Relaxed structures: Fm-3m NaF(100) on I-43d Th3P4(100)

8 cells of NaF(100) on 1 of Th3P4(100), with [010] along [001]; the film is strained by −4.9% and −4.9% in the plane and +1.8% along its normal. The learned potential PET-MAD placed the film on the substrate, for up to three pairs of terminations. DFT then relaxed up to 6 Å on each side of the interface, with the rest of the substrate held and the rest of the film rigid, and the same atoms of each slab alone.

The interface (64 F, 64 Na, 44 P and 33 Th atoms), relaxed in r2SCAN+rVV10:
205
Lattice="8.6495 0 0 0 8.6495 0 0 0 56" pbc="T T F"
Th 4.012 1.067 6.964
P 3.296 7.074 7.13
P 1.468 1.735 7.324
Th 2.147 4.501 7.931
P 4.912 3.606 8.041
P 8.042 4.973 8.205
Th 7.559 2.199 8.829
Th 5.563 6.391 8.79
P 4.982 0.603 9.5
P 7.952 8.011 9.451
Th 2.078 8.625 9.838
P 1.489 2.854 10.339
P 2.863 5.871 10.322
Th 4.309 3.215 10.97
Th 8.644 5.421 10.994
P 7.156 2.82 11.605
P 5.806 5.821 11.611
Th 6.491 8.647 12.027
P 3.647 0.678 12.445
P 0.678 7.971 12.445
Th 1.081 2.162 13.123
Th 3.244 6.487 13.123
P 3.647 3.647 13.802
P 0.678 5.003 13.802
Th 6.487 4.325 14.204
P 7.165 1.484 14.607
P 5.809 7.165 14.607
Th 4.325 1.081 15.286
Th 0 7.568 15.286
P 1.484 1.484 15.964
P 2.841 7.165 15.964
Th 2.162 4.325 16.367
P 5.003 3.647 16.77
P 7.971 5.003 16.77
Th 7.568 2.162 17.448
Th 5.406 6.487 17.448
P 5.003 0.678 18.126
P 7.971 7.971 18.126
Th 2.162 0 18.529
P 1.484 2.841 18.932
P 2.841 5.809 18.932
Th 4.325 3.244 19.61
Th 0 5.406 19.61
P 7.165 2.841 20.289
P 5.809 5.809 20.289
Th 6.487 0 20.691
P 3.647 0.678 21.094
P 0.678 7.971 21.094
Th 1.081 2.162 21.773
Th 3.244 6.487 21.773
P 3.647 3.647 22.451
P 0.678 5.003 22.451
Th 6.487 4.325 22.854
P 7.165 1.484 23.257
P 5.809 7.165 23.257
Th 4.325 1.081 23.935
Th 0 7.568 23.935
P 1.484 1.484 24.613
P 2.841 7.165 24.613
Th 2.146 4.328 25.006
P 5.022 3.643 25.404
P 7.962 5.014 25.44
Th 7.583 2.142 26.111
Th 5.386 6.503 26.092
P 4.967 0.722 26.736
P 7.942 7.977 26.735
Th 2.184 8.615 27.209
P 1.484 2.872 27.57
P 2.814 5.819 27.558
Th 4.348 3.385 28.182
Th 8.629 5.418 28.211
P 5.823 5.857 28.981
P 7.17 2.783 29.082
Th 6.282 8.621 29.204
P 0.433 7.935 29.646
P 3.665 1.156 29.8
Th 1.025 1.916 30.239
F 1.693 3.915 31.563
F 6.213 0.021 31.716
Na 1.818 6.83 31.822
Na 6.051 2.313 31.898
Na 3.981 4.404 32.089
Na 6.142 6.447 32.133
F 8.408 2.164 32.35
Na 3.985 0.151 32.508
Na 8.27 4.386 32.497
F 1.765 0.355 32.643
F 6.121 4.355 32.614
F 3.887 6.55 32.578
F 8.391 6.484 32.726
Na 8.25 8.606 32.676
F 4.089 2.346 32.93
Na 1.98 2.42 33.167
F 8.385 4.314 34.828
Na 3.968 6.532 34.845
F 3.998 0.068 34.949
Na 6.118 4.359 34.851
Na 1.83 0.038 35.036
F 8.288 0.062 34.953
Na 8.32 6.506 34.957
F 6.148 6.556 34.981
Na 4.063 2.242 35.134
Na 8.3 2.203 35.14
F 3.937 4.392 35.098
Na 6.133 0.047 35.167
F 6.197 2.194 35.179
F 1.821 6.557 35.179
F 1.826 2.251 35.254
Na 1.829 4.449 35.324
Na 8.317 0.045 37.407
F 1.821 0.071 37.42
Na 3.982 0.051 37.395
F 6.154 0.052 37.427
F 3.996 2.219 37.447
Na 6.155 2.229 37.444
F 8.322 2.219 37.434
Na 4.007 4.4 37.412
F 6.163 4.382 37.393
Na 8.298 4.384 37.432
Na 6.14 6.53 37.357
F 8.308 6.535 37.369
Na 1.834 6.567 37.447
F 3.991 6.555 37.423
Na 1.838 2.219 37.501
F 1.814 4.39 37.508
Na 1.826 0.062 39.764
F 3.989 0.062 39.764
Na 6.151 0.062 39.764
F 8.313 0.062 39.764
F 1.826 2.224 39.764
Na 3.989 2.224 39.764
F 6.151 2.224 39.764
Na 8.313 2.224 39.764
Na 1.826 4.387 39.764
F 3.989 4.387 39.764
Na 6.151 4.387 39.764
F 8.313 4.387 39.764
F 1.826 6.549 39.764
Na 3.989 6.549 39.764
F 6.151 6.549 39.764
Na 8.313 6.549 39.764
F 1.826 0.062 42.077
Na 3.989 0.062 42.077
F 6.151 0.062 42.077
Na 8.313 0.062 42.077
Na 1.826 2.224 42.077
F 3.989 2.224 42.077
Na 6.151 2.224 42.077
F 8.313 2.224 42.077
F 1.826 4.387 42.077
Na 3.989 4.387 42.077
F 6.151 4.387 42.077
Na 8.313 4.387 42.077
Na 1.826 6.549 42.077
F 3.989 6.549 42.077
Na 6.151 6.549 42.077
F 8.313 6.549 42.077
Na 1.826 0.062 44.39
F 3.989 0.062 44.39
Na 6.151 0.062 44.39
F 8.313 0.062 44.39
F 1.826 2.224 44.39
Na 3.989 2.224 44.39
F 6.151 2.224 44.39
Na 8.313 2.224 44.39
Na 1.826 4.387 44.39
F 3.989 4.387 44.39
Na 6.151 4.387 44.39
F 8.313 4.387 44.39
F 1.826 6.549 44.39
Na 3.989 6.549 44.39
F 6.151 6.549 44.39
Na 8.313 6.549 44.39
F 1.834 0.066 46.711
Na 3.995 0.066 46.722
F 6.159 0.066 46.711
Na 8.319 0.066 46.722
Na 1.832 2.228 46.722
F 3.996 2.229 46.711
Na 6.157 2.228 46.722
F 8.321 2.229 46.711
F 1.834 4.391 46.711
Na 3.995 4.39 46.722
F 6.159 4.391 46.711
Na 8.319 4.39 46.722
Na 1.832 6.553 46.722
F 3.996 6.553 46.711
Na 6.157 6.553 46.722
F 8.321 6.553 46.711
Na 1.827 0.06 49.029
Na 6.151 0.06 49.029
Na 3.989 2.223 49.029
Na 8.314 2.223 49.029
Na 1.827 4.385 49.029
Na 6.151 4.385 49.029
Na 3.989 6.547 49.029
Na 8.314 6.547 49.029
F 3.99 0.061 49.077
F 8.314 0.061 49.077
F 1.827 2.223 49.077
F 6.152 2.223 49.077
F 3.99 4.386 49.077
F 8.314 4.386 49.077
F 1.827 6.548 49.077
F 6.152 6.548 49.077

The strained slab of Fm-3m NaF(100) alone (64 F and 64 Na atoms), relaxed in r2SCAN+rVV10:
128
Lattice="8.6495 0 0 0 8.6495 0 0 0 30.24" pbc="T T F"
F 1.825 0.086 6.974
Na 3.987 0.086 6.991
F 6.15 0.086 6.976
Na 8.312 0.085 6.995
Na 1.825 2.248 6.985
F 3.987 2.248 6.972
Na 6.15 2.248 6.99
F 8.312 2.248 6.973
F 1.825 4.411 6.972
Na 3.987 4.411 6.99
F 6.15 4.411 6.973
Na 8.312 4.41 6.989
Na 1.825 6.573 6.987
F 3.987 6.573 6.971
Na 6.15 6.574 6.987
F 8.312 6.573 6.971
Na 1.824 0.087 9.311
F 3.986 0.087 9.317
Na 6.149 0.087 9.316
F 8.311 0.087 9.317
F 1.824 2.249 9.316
Na 3.986 2.249 9.31
F 6.149 2.249 9.317
Na 8.311 2.249 9.312
Na 1.824 4.411 9.31
F 3.986 4.412 9.315
Na 6.149 4.412 9.311
F 8.311 4.412 9.315
F 1.824 6.574 9.314
Na 3.986 6.574 9.308
F 6.149 6.574 9.315
Na 8.311 6.574 9.307
F 1.825 0.088 11.646
Na 3.986 0.088 11.647
F 6.149 0.088 11.647
Na 8.312 0.088 11.647
Na 1.824 2.25 11.646
F 3.987 2.25 11.646
Na 6.149 2.251 11.648
F 8.312 2.25 11.646
F 1.824 4.413 11.645
Na 3.986 4.413 11.645
F 6.149 4.413 11.645
Na 8.311 4.413 11.643
Na 1.824 6.575 11.643
F 3.987 6.575 11.644
Na 6.149 6.575 11.646
F 8.311 6.575 11.644
Na 1.825 0.088 13.975
F 3.987 0.088 13.975
Na 6.149 0.088 13.975
F 8.312 0.088 13.975
F 1.825 2.251 13.975
Na 3.987 2.251 13.975
F 6.149 2.251 13.975
Na 8.312 2.251 13.975
Na 1.825 4.413 13.975
F 3.987 4.413 13.975
Na 6.149 4.413 13.975
F 8.312 4.413 13.975
F 1.825 6.576 13.975
Na 3.987 6.576 13.975
F 6.149 6.576 13.975
Na 8.312 6.576 13.975
F 1.825 0.088 16.288
Na 3.987 0.088 16.288
F 6.149 0.088 16.288
Na 8.312 0.088 16.288
Na 1.825 2.251 16.288
F 3.987 2.251 16.288
Na 6.149 2.251 16.288
F 8.312 2.251 16.288
F 1.825 4.413 16.288
Na 3.987 4.413 16.288
F 6.149 4.413 16.288
Na 8.312 4.413 16.288
Na 1.825 6.576 16.288
F 3.987 6.576 16.288
Na 6.149 6.576 16.288
F 8.312 6.576 16.288
Na 1.825 0.088 18.6
F 3.987 0.088 18.6
Na 6.149 0.088 18.6
F 8.312 0.088 18.6
F 1.825 2.251 18.6
Na 3.987 2.251 18.6
F 6.149 2.251 18.6
Na 8.312 2.251 18.6
Na 1.825 4.413 18.6
F 3.987 4.413 18.6
Na 6.149 4.413 18.6
F 8.312 4.413 18.6
F 1.825 6.576 18.6
Na 3.987 6.576 18.6
F 6.149 6.576 18.6
Na 8.312 6.576 18.6
F 1.832 0.093 20.922
Na 3.993 0.092 20.932
F 6.157 0.093 20.922
Na 8.318 0.092 20.932
Na 1.831 2.255 20.932
F 3.994 2.255 20.922
Na 6.155 2.255 20.932
F 8.319 2.255 20.922
F 1.832 4.418 20.922
Na 3.993 4.417 20.932
F 6.157 4.418 20.922
Na 8.318 4.417 20.932
Na 1.831 6.579 20.932
F 3.994 6.58 20.922
Na 6.155 6.579 20.932
F 8.319 6.58 20.922
Na 1.825 0.087 23.239
Na 6.15 0.087 23.239
Na 3.987 2.249 23.239
Na 8.312 2.249 23.239
Na 1.825 4.412 23.239
Na 6.15 4.412 23.239
Na 3.987 6.574 23.239
Na 8.312 6.574 23.239
F 3.988 0.088 23.288
F 8.313 0.088 23.288
F 1.825 2.25 23.288
F 6.15 2.25 23.288
F 3.988 4.412 23.288
F 8.313 4.412 23.288
F 1.825 6.575 23.288
F 6.15 6.575 23.288
